Relaxed structures: P63/mmc TiSe(10-10) on P63/mmc LiO(10-12)

4 cells of TiSe(10-10) on 3 of LiO(10-12), with [2-423] along [10-1-1]; the film is strained by −2.7% and −3.9% in the plane and +2.9% along its normal. The learned potential PET-MAD placed the film on the substrate, for up to three pairs of terminations. DFT then relaxed up to 6 Å on each side of the interface, with the rest of the substrate held and the rest of the film rigid, and the same atoms of each slab alone.

The interface (96 Li, 96 O, 32 Se and 32 Ti atoms), relaxed in r2SCAN+rVV10:
256
Lattice="0 9.2752 0 -9.3014 0 0 0 0 43.2" pbc="T T F"
O -9.299 1.157 6.71
O -6.198 1.157 6.71
O -3.098 1.157 6.71
Li -7.743 5.266 6.935
Li -4.643 5.266 6.935
Li -1.542 5.266 6.935
O -9.292 6.235 7.197
O -6.191 6.235 7.197
O -3.091 6.235 7.197
Li -7.757 7.879 7.357
Li -4.657 7.879 7.357
Li -1.556 7.879 7.357
O -6.203 9.116 7.47
O -3.103 9.116 7.47
O -0.003 9.116 7.47
Li -7.75 0.949 7.589
Li -4.65 0.949 7.589
Li -1.549 0.949 7.589
Li -9.297 2.794 7.629
Li -6.197 2.794 7.629
Li -3.096 2.794 7.629
O -9.295 4.901 7.968
O -6.194 4.901 7.968
O -3.094 4.901 7.968
O -7.747 2.675 8.794
O -4.646 2.675 8.794
O -1.546 2.675 8.794
Li -9.299 6.639 9.104
Li -6.198 6.639 9.104
Li -3.098 6.639 9.104
O -7.749 7.758 9.444
O -4.648 7.758 9.444
O -1.548 7.758 9.444
Li -6.206 9.221 9.477
Li -3.105 9.221 9.477
Li -0.005 9.221 9.477
O -7.751 1.393 9.611
O -4.651 1.393 9.611
O -1.55 1.393 9.611
Li -7.755 4.547 9.567
Li -4.654 4.547 9.567
Li -1.554 4.547 9.567
Li -6.201 2.482 9.962
Li -3.1 2.482 9.962
Li 0 2.482 9.962
O -7.749 6.489 10.291
O -4.649 6.489 10.291
O -1.548 6.489 10.291
O -9.3 4.193 10.908
O -6.199 4.193 10.908
O -3.099 4.193 10.908
Li -7.751 8.199 11.334
Li -4.651 8.199 11.334
Li -1.55 8.199 11.334
O -6.201 0.07 11.618
O -3.1 0.07 11.618
O 0 0.07 11.618
Li -7.751 1.502 11.699
Li -4.651 1.502 11.699
Li -1.55 1.502 11.699
Li -6.201 6.14 11.699
Li -3.1 6.14 11.699
Li 0 6.14 11.699
O -6.201 2.934 11.78
O -3.1 2.934 11.78
O 0 2.934 11.78
Li -7.751 4.08 12.064
Li -4.651 4.08 12.064
Li -1.55 4.08 12.064
O -6.201 8.09 12.509
O -3.1 8.09 12.509
O 0 8.09 12.509
O -7.751 5.744 13.077
O -4.651 5.744 13.077
O -1.55 5.744 13.077
Li -6.201 0.479 13.523
Li -3.1 0.479 13.523
Li 0 0.479 13.523
O -7.751 1.625 13.807
O -4.651 1.625 13.807
O -1.55 1.625 13.807
Li -6.201 3.057 13.888
Li -3.1 3.057 13.888
Li 0 3.057 13.888
Li -7.751 7.694 13.888
Li -4.651 7.694 13.888
Li -1.55 7.694 13.888
O -7.751 4.489 13.969
O -4.651 4.489 13.969
O -1.55 4.489 13.969
Li -6.201 5.635 14.253
Li -3.1 5.635 14.253
Li 0 5.635 14.253
O -7.751 0.369 14.698
O -4.651 0.369 14.698
O -1.55 0.369 14.698
O -6.201 7.299 15.267
O -3.1 7.299 15.267
O 0 7.299 15.267
Li -7.751 2.033 15.712
Li -4.651 2.033 15.712
Li -1.55 2.033 15.712
O -6.201 3.179 15.996
O -3.1 3.179 15.996
O 0 3.179 15.996
Li -7.751 4.611 16.077
Li -4.651 4.611 16.077
Li -1.55 4.611 16.077
Li -6.201 9.249 16.077
Li -3.1 9.249 16.077
Li 0 9.249 16.077
O -6.201 6.043 16.158
O -3.1 6.043 16.158
O 0 6.043 16.158
Li -7.751 7.189 16.442
Li -4.651 7.189 16.442
Li -1.55 7.189 16.442
O -6.201 1.924 16.888
O -3.1 1.924 16.888
O 0 1.924 16.888
O -7.751 8.853 17.456
O -4.651 8.853 17.456
O -1.55 8.853 17.456
Li -6.201 3.588 17.902
Li -3.1 3.588 17.902
Li 0 3.588 17.902
O -7.751 4.734 18.186
O -4.651 4.734 18.186
O -1.55 4.734 18.186
Li -7.751 1.528 18.267
Li -4.651 1.528 18.267
Li -1.55 1.528 18.267
Li -6.201 6.166 18.267
Li -3.1 6.166 18.267
Li 0 6.166 18.267
O -7.751 7.598 18.347
O -4.651 7.598 18.347
O -1.55 7.598 18.347
Li -6.201 8.744 18.631
Li -3.1 8.744 18.631
Li 0 8.744 18.631
O -7.75 3.508 19.1
O -4.649 3.51 19.099
O -1.548 3.521 19.109
O -9.287 1.137 19.603
O -3.121 1.139 19.608
O -6.186 1.085 19.687
Li -7.736 5.159 20.119
Li -1.556 5.207 20.12
Li -4.665 5.129 20.161
Li -4.58 7.699 20.308
O -3.151 6.277 20.375
Li -9.282 3.062 20.483
Li -3.099 3.071 20.457
O -9.255 6.281 20.486
Li -7.769 7.733 20.466
O -6.184 9.069 20.514
O -0.009 9.138 20.455
O -3.127 9.162 20.497
Li -6.177 3.041 20.61
O -6.188 6.344 20.573
Li -1.653 7.684 20.621
Li -7.78 0.992 20.723
Li -1.549 1.006 20.72
Li -4.628 1.032 20.801
O -9.294 5.071 21.412
O -6.231 5.07 21.413
O -3.123 5.147 21.386
O -1.497 2.683 21.744
O -7.765 2.705 21.847
O -4.606 2.746 21.782
Li -6.336 0.116 22.479
O -7.824 1.349 22.505
Li -7.757 4.465 22.501
Li -1.628 4.452 22.485
Li -6.224 6.66 22.499
Li -0.101 6.778 22.467
O -1.648 7.765 22.483
Li -0.245 9.149 22.479
O -1.544 1.435 22.59
O -4.777 1.48 22.598
Li -2.784 9.217 22.553
Li -4.594 4.565 22.703
Li -2.991 6.598 22.868
O -7.62 7.919 22.913
Li -3.121 2.429 23.004
Li -9.281 2.313 23.103
Li -6.409 1.985 23.524
O -4.795 6.435 23.777
O -2.627 4.107 24.09
O -6.378 0.396 24.705
Ti -7.474 8.21 24.686
O -8.959 2.495 24.924
Se -8.137 5.57 24.888
Se -5.608 3.581 25.123
Se -3.241 1.088 25.18
Se -0.701 8.355 25.275
Ti -5.533 6.163 25.35
Ti -3.048 3.598 25.698
Ti -0.779 1.573 25.937
Ti -5.579 1.212 26.381
Ti -7.894 3.506 26.46
Ti -0.749 6.134 26.534
Ti -3.064 8.354 26.627
Se -3.284 5.859 27.048
Se -5.623 8.089 27.181
Se -1.01 3.64 27.34
Se -7.934 1.123 27.383
Se -4.273 2.546 28.211
Se -6.558 4.895 28.196
Se -8.845 7.234 28.332
Se -1.862 0.315 28.354
Ti -4.303 0.108 29.02
Ti -2 7.126 29.024
Ti -6.681 2.521 29.07
Ti -8.945 4.842 29.115
Ti -2.058 2.563 29.517
Ti -4.313 4.774 29.47
Ti -6.619 7.115 29.503
Ti -8.921 0.163 29.566
Se -6.54 0.241 30.395
Se -8.933 2.565 30.408
Se -1.938 4.908 30.394
Se -4.244 7.17 30.382
Se -3.177 1.318 31.387
Se -5.502 3.637 31.387
Se -7.827 5.956 31.387
Se -0.851 8.275 31.387
Ti -0.885 1.284 32.469
Ti -5.47 1.352 32.47
Ti -3.211 3.603 32.469
Ti -7.796 3.671 32.47
Ti -5.536 5.922 32.469
Ti -0.82 5.99 32.47
Ti -7.861 8.241 32.469
Ti -3.145 8.308 32.47
Se -7.829 1.319 33.339
Se -0.853 3.637 33.339
Se -3.178 5.956 33.339
Se -5.503 8.275 33.339
Se -2.013 0.162 34.581
Se -4.338 2.481 34.581
Se -6.664 4.799 34.581
Se -8.989 7.118 34.581
Ti -4.481 0.02 35.292
Ti -8.849 0.305 35.298
Ti -6.806 2.339 35.292
Ti -1.873 2.624 35.298
Ti -9.132 4.657 35.292
Ti -4.198 4.943 35.298
Ti -2.156 6.976 35.292
Ti -6.524 7.261 35.298
Se -6.662 0.166 36.664
Se -8.987 2.484 36.664
Se -2.011 4.803 36.664
Se -4.337 7.122 36.664

The strained slab of P63/mmc TiSe(10-10) alone (32 Se and 32 Ti atoms), relaxed in r2SCAN+rVV10:
64
Lattice="0 9.2752 0 -9.3014 0 0 0 0 25.6" pbc="T T F"
Se -3.239 1.252 7.013
Se -5.565 3.571 7.013
Se -7.89 5.889 7.013
Se -0.914 8.208 7.013
Ti -5.447 1.37 8.349
Ti -7.773 3.689 8.349
Ti -0.797 6.008 8.349
Ti -3.122 8.326 8.349
Ti -1.032 1.133 8.351
Ti -3.358 3.451 8.351
Ti -5.683 5.77 8.351
Ti -8.008 8.089 8.351
Se -7.891 1.252 9.056
Se -0.915 3.57 9.056
Se -3.24 5.889 9.056
Se -5.565 8.208 9.056
Se -2.078 0.091 10.288
Se -4.404 2.41 10.288
Se -6.729 4.729 10.288
Se -9.054 7.047 10.288
Ti -9.023 0.124 11.13
Ti -4.435 0.059 11.131
Ti -6.761 2.378 11.131
Ti -2.046 2.443 11.13
Ti -9.086 4.697 11.131
Ti -4.372 4.761 11.13
Ti -2.11 7.015 11.131
Ti -6.697 7.08 11.13
Se -6.729 0.091 12.273
Se -9.054 2.41 12.273
Se -2.078 4.729 12.273
Se -4.404 7.048 12.273
Se -3.241 1.252 13.269
Se -5.567 3.571 13.269
Se -7.892 5.889 13.269
Se -0.916 8.208 13.269
Ti -0.95 1.218 14.351
Ti -5.535 1.286 14.352
Ti -3.276 3.537 14.351
Ti -7.86 3.604 14.352
Ti -5.601 5.855 14.351
Ti -0.884 5.923 14.352
Ti -7.926 8.174 14.351
Ti -3.21 8.242 14.352
Se -7.893 1.252 15.221
Se -0.917 3.571 15.221
Se -3.243 5.889 15.221
Se -5.568 8.208 15.221
Se -2.078 0.095 16.463
Se -4.403 2.414 16.463
Se -6.729 4.733 16.463
Se -9.054 7.052 16.463
Ti -8.914 0.238 17.18
Ti -6.871 2.272 17.174
Ti -1.938 2.557 17.18
Ti -9.196 4.591 17.174
Ti -4.263 4.876 17.18
Ti -2.22 6.91 17.174
Ti -6.588 7.195 17.18
Ti -4.546 9.229 17.174
Se -6.727 0.099 18.546
Se -9.052 2.418 18.546
Se -2.076 4.737 18.546
Se -4.402 7.055 18.546

The interface (96 Li, 96 O, 32 Se and 32 Ti atoms), relaxed in r2SCAN+rVV10:
256
Lattice="0 9.2752 0 -9.3014 0 0 0 0 44.8" pbc="T T F"
O -7.748 4.568 6.966
O -4.647 4.568 6.966
O -1.547 4.568 6.966
Li -6.262 2.397 7.176
Li -3.161 2.397 7.176
Li -0.061 2.397 7.176
Li -9.3 5.441 7.181
Li -6.2 5.441 7.181
Li -3.099 5.441 7.181
O -7.8 3.331 7.835
O -4.699 3.331 7.835
O -1.599 3.331 7.835
O -9.287 1.087 8.508
O -6.186 1.087 8.508
O -3.086 1.087 8.508
Li -7.752 4.983 8.887
Li -4.652 4.983 8.887
Li -1.551 4.983 8.887
O -9.298 6.206 9.048
O -6.198 6.206 9.048
O -3.097 6.206 9.048
O -6.206 9.04 9.222
O -3.105 9.04 9.222
O -0.005 9.04 9.222
Li -7.762 7.777 9.254
Li -4.662 7.777 9.254
Li -1.562 7.777 9.254
Li -9.295 2.962 9.374
Li -6.195 2.962 9.374
Li -3.094 2.962 9.374
Li -7.743 0.962 9.477
Li -4.642 0.962 9.477
Li -1.542 0.962 9.477
O -6.205 4.991 9.989
O -3.104 4.991 9.989
O -0.004 4.991 9.989
O -7.746 2.649 10.624
O -4.645 2.649 10.624
O -1.545 2.649 10.624
Li -6.202 6.637 10.999
Li -3.101 6.637 10.999
Li -0.001 6.637 10.999
O -7.75 7.772 11.286
O -4.65 7.772 11.286
O -1.55 7.772 11.286
Li -6.205 9.22 11.326
Li -3.104 9.22 11.326
Li -0.004 9.22 11.326
O -7.75 1.369 11.45
O -4.649 1.369 11.45
O -1.549 1.369 11.45
Li -7.755 4.575 11.427
Li -4.655 4.575 11.427
Li -1.554 4.575 11.427
Li -9.3 2.489 11.778
Li -6.199 2.489 11.778
Li -3.099 2.489 11.778
O -7.751 6.535 12.178
O -4.651 6.535 12.178
O -1.55 6.535 12.178
O -6.201 4.189 12.746
O -3.1 4.189 12.746
O 0 4.189 12.746
Li -7.751 8.199 13.192
Li -4.651 8.199 13.192
Li -1.55 8.199 13.192
O -6.201 0.07 13.476
O -3.1 0.07 13.476
O 0 0.07 13.476
Li -7.751 1.502 13.557
Li -4.651 1.502 13.557
Li -1.55 1.502 13.557
O -6.201 2.934 13.638
O -3.1 2.934 13.638
O 0 2.934 13.638
Li -6.201 6.14 13.557
Li -3.1 6.14 13.557
Li 0 6.14 13.557
Li -7.751 4.08 13.922
Li -4.651 4.08 13.922
Li -1.55 4.08 13.922
O -6.201 8.09 14.367
O -3.1 8.09 14.367
O 0 8.09 14.367
O -7.751 5.744 14.935
O -4.651 5.744 14.935
O -1.55 5.744 14.935
Li -6.201 0.479 15.381
Li -3.1 0.479 15.381
Li 0 0.479 15.381
O -7.751 1.625 15.665
O -4.651 1.625 15.665
O -1.55 1.625 15.665
Li -6.201 3.057 15.746
Li -3.1 3.057 15.746
Li 0 3.057 15.746
Li -7.751 7.694 15.746
Li -4.651 7.694 15.746
Li -1.55 7.694 15.746
O -7.751 4.489 15.827
O -4.651 4.489 15.827
O -1.55 4.489 15.827
Li -6.201 5.635 16.111
Li -3.1 5.635 16.111
Li 0 5.635 16.111
O -7.751 0.369 16.557
O -4.651 0.369 16.557
O -1.55 0.369 16.557
O -6.201 7.299 17.125
O -3.1 7.299 17.125
O 0 7.299 17.125
Li -7.751 2.033 17.57
Li -4.651 2.033 17.57
Li -1.55 2.033 17.57
O -6.201 3.179 17.855
O -3.1 3.179 17.855
O 0 3.179 17.855
Li -7.751 4.611 17.935
Li -4.651 4.611 17.935
Li -1.55 4.611 17.935
Li -6.201 9.249 17.935
Li -3.1 9.249 17.935
Li 0 9.249 17.935
O -6.201 6.043 18.016
O -3.1 6.043 18.016
O 0 6.043 18.016
Li -7.751 7.189 18.3
Li -4.651 7.189 18.3
Li -1.55 7.189 18.3
O -6.201 1.924 18.746
O -3.1 1.924 18.746
O 0 1.924 18.746
O -7.751 8.853 19.314
O -4.651 8.853 19.314
O -1.55 8.853 19.314
Li -6.194 3.597 19.742
Li -0.007 3.609 19.744
Li -3.109 3.589 19.759
O -7.741 4.774 19.998
O -1.559 4.766 20.006
Li -7.793 1.549 20.059
Li -1.542 1.515 20.112
O -4.652 4.717 20.059
Li -9.296 6.183 20.11
Li -6.189 6.187 20.118
Li -3.108 6.167 20.126
Li -4.622 1.536 20.158
O -7.721 7.625 20.225
O -4.664 7.62 20.225
O -1.552 7.597 20.186
Li -3.097 8.733 20.497
Li 0.001 8.716 20.475
Li -6.189 8.784 20.547
O -7.767 3.518 20.86
O -4.667 3.458 20.936
O -1.538 3.507 20.866
O -0.017 1.084 21.414
O -3.088 1.093 21.519
O -6.109 1.13 21.606
Li -4.649 5.13 21.931
Li -7.755 5.214 21.882
Li -1.535 5.205 21.881
Li -6.447 3.105 22.228
O -9.293 6.345 22.235
Li -2.824 3.076 22.303
Li -0.017 3.059 22.329
O -6.187 6.263 22.341
O -3.106 6.266 22.309
Li -1.533 7.674 22.29
Li -4.621 7.597 22.373
Li -7.781 7.654 22.387
O -3.052 9.119 22.41
O -0.004 9.157 22.366
Li -7.823 1.017 22.532
Li -1.521 1.003 22.648
O -6.171 0.009 22.652
Li -4.504 0.926 22.762
O -9.292 5.071 23.045
O -3.09 4.969 23.096
O -6.186 4.979 23.157
O -7.758 2.538 23.581
O -1.522 2.593 23.642
Li -7.795 4.332 24.017
Li -1.496 4.405 24.032
Li -6.369 1.541 24.207
Li -4.601 4.359 24.152
O -4.587 2.373 24.254
Li -0.001 1.999 24.454
Li -2.688 1.92 24.82
O -4.301 2.844 25.646
O -1.399 0.935 26.133
O -8.191 7.804 26.151
Se -4.774 8.891 26.244
Se -2.521 6.543 26.288
Se -0.052 4.342 26.418
Se -7.395 1.768 26.522
Ti -0.054 6.888 27.11
Ti -2.245 8.997 27.173
Ti -5.005 2.04 27.259
Ti -0.458 2.048 27.508
Ti -7.034 8.683 27.469
Ti -4.762 6.791 27.679
Ti -7.158 3.976 27.806
Ti -2.3 4.314 27.764
Se -4.773 4.326 28.428
Se -2.724 1.886 28.598
Se -7.163 6.421 28.584
Se -0.176 8.902 28.669
Se -5.921 0.814 29.505
Se -1.163 5.566 29.545
Se -3.58 7.787 29.55
Se -8.414 2.968 29.63
Ti -6.048 3.191 30.438
Ti -1.482 3.214 30.428
Ti -5.991 7.744 30.44
Ti -3.538 5.364 30.495
Ti -8.174 0.65 30.675
Ti -8.172 5.268 30.681
Ti -3.589 0.721 30.763
Ti -1.37 7.828 30.767
Se -1.257 0.87 31.695
Se -3.697 3.097 31.675
Se -5.877 5.445 31.666
Se -8.275 7.658 31.704
Se -7.131 1.92 32.659
Se -0.155 4.239 32.659
Se -2.48 6.558 32.659
Se -4.806 8.877 32.659
Ti -4.84 1.886 33.741
Ti -0.123 1.954 33.742
Ti -7.165 4.205 33.741
Ti -2.449 4.273 33.742
Ti -0.189 6.524 33.741
Ti -4.774 6.591 33.742
Ti -2.515 8.842 33.741
Ti -7.099 8.91 33.742
Se -2.482 1.92 34.611
Se -4.807 4.239 34.611
Se -7.132 6.558 34.611
Se -0.156 8.877 34.611
Se -5.968 0.764 35.854
Se -8.293 3.082 35.854
Se -1.317 5.401 35.854
Se -3.642 7.72 35.854
Ti -8.435 0.622 36.565
Ti -3.502 0.907 36.571
Ti -1.46 2.941 36.565
Ti -5.827 3.226 36.571
Ti -3.785 5.259 36.565
Ti -8.153 5.544 36.571
Ti -6.11 7.578 36.565
Ti -1.177 7.863 36.571
Se -1.315 0.767 37.936
Se -3.64 3.086 37.936
Se -5.966 5.405 37.936
Se -8.291 7.724 37.936

The slab of P63/mmc LiO(10-12) alone (96 Li and 96 O atoms), relaxed in r2SCAN+rVV10:
192
Lattice="0 9.2752 0 -9.3014 0 0 0 0 32" pbc="T T F"
O -7.748 4.568 6.681
O -4.647 4.568 6.681
O -1.547 4.568 6.681
Li -6.262 2.397 6.892
Li -3.161 2.397 6.892
Li -0.061 2.397 6.892
Li -9.3 5.441 6.897
Li -6.2 5.441 6.897
Li -3.099 5.441 6.897
O -7.8 3.331 7.551
O -4.699 3.331 7.551
O -1.599 3.331 7.551
O -9.287 1.087 8.223
O -6.186 1.087 8.223
O -3.086 1.087 8.223
Li -7.752 4.983 8.603
Li -4.652 4.983 8.603
Li -1.551 4.983 8.603
O -9.298 6.206 8.764
O -6.198 6.206 8.764
O -3.097 6.206 8.764
O -6.206 9.04 8.938
O -3.105 9.04 8.938
O -0.005 9.04 8.938
Li -7.762 7.777 8.969
Li -4.662 7.777 8.969
Li -1.562 7.777 8.969
Li -9.295 2.962 9.09
Li -6.195 2.962 9.09
Li -3.094 2.962 9.09
Li -7.743 0.962 9.193
Li -4.642 0.962 9.193
Li -1.542 0.962 9.193
O -6.205 4.991 9.704
O -3.104 4.991 9.704
O -0.004 4.991 9.704
O -7.746 2.649 10.34
O -4.645 2.649 10.34
O -1.545 2.649 10.34
Li -6.202 6.637 10.714
Li -3.101 6.637 10.714
Li -0.001 6.637 10.714
O -7.75 7.772 11.002
O -4.65 7.772 11.002
O -1.55 7.772 11.002
Li -6.205 9.22 11.041
Li -3.104 9.22 11.041
Li -0.004 9.22 11.041
Li -7.755 4.575 11.142
Li -4.655 4.575 11.142
Li -1.554 4.575 11.142
O -7.75 1.369 11.166
O -4.649 1.369 11.166
O -1.549 1.369 11.166
Li -9.3 2.489 11.494
Li -6.199 2.489 11.494
Li -3.099 2.489 11.494
O -7.751 6.535 11.894
O -4.651 6.535 11.894
O -1.55 6.535 11.894
O -6.201 4.189 12.462
O -3.1 4.189 12.462
O 0 4.189 12.462
Li -7.751 8.199 12.908
Li -4.651 8.199 12.908
Li -1.55 8.199 12.908
O -6.201 0.07 13.192
O -3.1 0.07 13.192
O 0 0.07 13.192
Li -7.751 1.502 13.273
Li -4.651 1.502 13.273
Li -1.55 1.502 13.273
Li -6.201 6.14 13.273
Li -3.1 6.14 13.273
Li 0 6.14 13.273
O -6.201 2.934 13.353
O -3.1 2.934 13.353
O 0 2.934 13.353
Li -7.751 4.08 13.637
Li -4.651 4.08 13.637
Li -1.55 4.08 13.637
O -6.201 8.09 14.083
O -3.1 8.09 14.083
O 0 8.09 14.083
O -7.751 5.744 14.651
O -4.651 5.744 14.651
O -1.55 5.744 14.651
Li -6.201 0.479 15.097
Li -3.1 0.479 15.097
Li 0 0.479 15.097
O -7.751 1.625 15.381
O -4.651 1.625 15.381
O -1.55 1.625 15.381
Li -6.201 3.057 15.462
Li -3.1 3.057 15.462
Li 0 3.057 15.462
O -7.751 4.489 15.543
O -4.651 4.489 15.543
O -1.55 4.489 15.543
Li -7.751 7.694 15.462
Li -4.651 7.694 15.462
Li -1.55 7.694 15.462
Li -6.201 5.635 15.827
Li -3.1 5.635 15.827
Li 0 5.635 15.827
O -7.751 0.369 16.272
O -4.651 0.369 16.272
O -1.55 0.369 16.272
O -6.201 7.299 16.84
O -3.1 7.299 16.84
O 0 7.299 16.84
Li -7.751 2.033 17.286
Li -4.651 2.033 17.286
Li -1.55 2.033 17.286
O -6.201 3.179 17.57
O -3.1 3.179 17.57
O 0 3.179 17.57
Li -7.751 4.611 17.651
Li -4.651 4.611 17.651
Li -1.55 4.611 17.651
O -6.201 6.043 17.732
O -3.1 6.043 17.732
O 0 6.043 17.732
Li -6.201 9.249 17.651
Li -3.1 9.249 17.651
Li 0 9.249 17.651
Li -7.751 7.189 18.016
Li -4.651 7.189 18.016
Li -1.55 7.189 18.016
O -6.201 1.924 18.462
O -3.1 1.924 18.462
O 0 1.924 18.462
O -7.751 8.853 19.03
O -4.651 8.853 19.03
O -1.55 8.853 19.03
Li -9.3 3.586 19.491
Li -6.2 3.587 19.486
Li -3.102 3.587 19.487
O -7.746 4.74 19.747
O -4.653 4.733 19.745
O -1.55 4.75 19.728
Li -6.192 6.159 19.841
Li -3.104 6.16 19.839
Li -0.001 6.17 19.829
Li -7.737 1.544 19.869
Li -4.658 1.55 19.863
Li -1.551 1.541 19.872
O -7.753 7.61 19.914
O -4.651 7.606 19.909
O -1.546 7.606 19.911
Li -6.2 8.749 20.218
Li -3.092 8.729 20.191
Li -0.007 8.732 20.196
O -7.756 3.497 20.637
O -4.652 3.484 20.629
O -1.546 3.51 20.62
O -9.3 1.093 21.237
O -6.197 1.104 21.246
O -3.096 1.092 21.23
Li -4.654 5.139 21.631
Li -7.753 5.195 21.614
Li -1.541 5.201 21.602
O -9.291 6.342 21.967
O -6.197 6.292 22
O -3.105 6.327 21.958
Li -4.663 7.617 21.998
Li -7.723 7.657 22.021
Li -6.308 3.058 22.097
Li -2.97 3.094 22.12
Li -1.553 7.672 22.07
O -6.205 9.131 22.131
O -3.091 9.149 22.101
O -9.297 9.177 22.125
Li -0.037 3.084 22.157
Li -4.651 0.921 22.423
Li -7.727 1.022 22.487
Li -1.567 1.032 22.526
O -6.204 5.032 22.844
O -9.297 5.101 22.826
O -3.098 5.087 22.815
O -4.617 2.536 23.404
O -1.537 2.687 23.441
O -7.748 2.559 23.575
Li -7.771 4.39 23.756
Li -4.619 4.467 23.848
Li -1.554 4.473 23.758
Li -0.066 1.975 24.282
Li -2.954 2.021 24.428
Li -6.2 2.195 24.447
O -0.86 0.07 24.515
O -2.152 0.077 24.552
O -4.556 2.914 24.88
